Relaxed crystal structures

HgZnGeS4 (I-4), relaxed in r2SCAN:
{"group": "I-4", "cell": {"a": 5.254, "c": 11.428}, "sites": [["Hg", "2a", 0, 0, 0], ["Zn", "2c", 0, 0.5, 0.25], ["Ge", "2d", 0, 0.5, 0.75], ["S", "8g", 0.2139, 0.2347, 0.6327]]}

HgZnGeS4 (I-4), relaxed in r2SCAN:
{"group": "I-4", "cell": {"a": 5.485, "c": 10.44}, "sites": [["Hg", "2a", 0, 0, 0], ["Ge", "2b", 0, 0, 0.5], ["Zn", "2c", 0, 0.5, 0.25], ["S", "8g", 0.2843, 0.2687, 0.1345]]}

Ag2PbGeS4 (Ama2), relaxed in r2SCAN:
{"group": "Ama2", "cell": {"a": 10.195, "b": 10.384, "c": 6.888}, "sites": [["Ag", "8c", 0.0995, 0.1163, 0], ["Pb", "4a", 0, 0, 0.4858], ["Ge", "4b", 0.25, 0.2977, 0.4483], ["S", "4b", 0.25, 0.1165, 0.6187], ["S", "4b", 0.25, 0.4595, 0.6594], ["S", "8c", 0.0694, 0.3012, 0.265]]}

CdZnGeS4 (I-4), relaxed in r2SCAN:
{"group": "I-4", "cell": {"a": 5.484, "c": 10.413}, "sites": [["Cd", "2a", 0, 0, 0], ["Zn", "2c", 0, 0.5, 0.25], ["Ge", "2b", 0, 0, 0.5], ["S", "8g", 0.2178, 0.2319, 0.6336]]}

Ag2HgGeS4 (Pc), relaxed in r2SCAN:
{"group": "Pc", "cell": {"a": 6.663, "b": 6.926, "c": 10.412, "beta": 129.49}, "sites": [["Ag", "2a", 0, 0.1504, 0], ["Ag", "2a", 0.2286, 0.3176, 0.7536], ["Hg", "2a", 0.7211, 0.3117, 0.2383], ["Ge", "2a", 0.4917, 0.1821, 0.4977], ["S", "2a", 0.16, 0.1841, 0.5002], ["S", "2a", 0.3682, 0.3319, 0.267], ["S", "2a", 0.6086, 0.1185, 0.9924], ["S", "2a", 0.8289, 0.3294, 0.7289]]}

Ag2HgGeS4 (Pmn21), relaxed in r2SCAN:
{"group": "Pmn2_1", "cell": {"a": 7.814, "b": 7.1, "c": 6.674}, "sites": [["Ag", "4b", 0.2574, 0.3304, 0], ["Hg", "2a", 0, 0.8632, -0.0155], ["Ge", "2a", 0, 0.1724, 0.4844], ["S", "4b", 0.2311, 0.3296, 0.3767], ["S", "2a", 0, 0.1844, 0.8188], ["S", "2a", 0, 0.8778, 0.3706]]}

Ag2CdSiS4 (Pmn21), relaxed in r2SCAN:
{"group": "Pmn2_1", "cell": {"a": 7.642, "b": 7.046, "c": 6.602}, "sites": [["Ag", "4b", 0.2397, 0.1731, 0], ["Cd", "2a", 0, 0.3636, 0.482], ["Si", "2a", 0, 0.6769, 0.9835], ["S", "2a", 0, 0.3952, 0.8682], ["S", "2a", 0, 0.6812, 0.3056], ["S", "4b", 0.2265, 0.8277, 0.8803]]}

Ag2CdSiS4 (Pc), relaxed in r2SCAN:
{"group": "Pc", "cell": {"a": 6.587, "b": 6.816, "c": 10.28, "beta": 129.36}, "sites": [["Ag", "2a", 0, 0.148, 0], ["Ag", "2a", 0.2309, 0.3156, 0.7532], ["Cd", "2a", 0.7301, 0.3144, 0.2399], ["Si", "2a", 0.4925, 0.1832, 0.4952], ["S", "2a", 0.1712, 0.1879, 0.4968], ["S", "2a", 0.3782, 0.3269, 0.273], ["S", "2a", 0.6063, 0.1094, 0.9938], ["S", "2a", 0.8179, 0.3259, 0.719]]}

Ag2CdGeS4 (I-4), relaxed in r2SCAN:
{"group": "I-4", "cell": {"a": 5.799, "c": 10.985}, "sites": [["Ag", "2a", 0, 0, 0], ["Ag", "2c", 0, 0.5, 0.25], ["Cd", "2b", 0, 0, 0.5], ["Ge", "2d", 0, 0.5, 0.75], ["S", "8g", 0.2248, 0.2756, 0.6347]]}
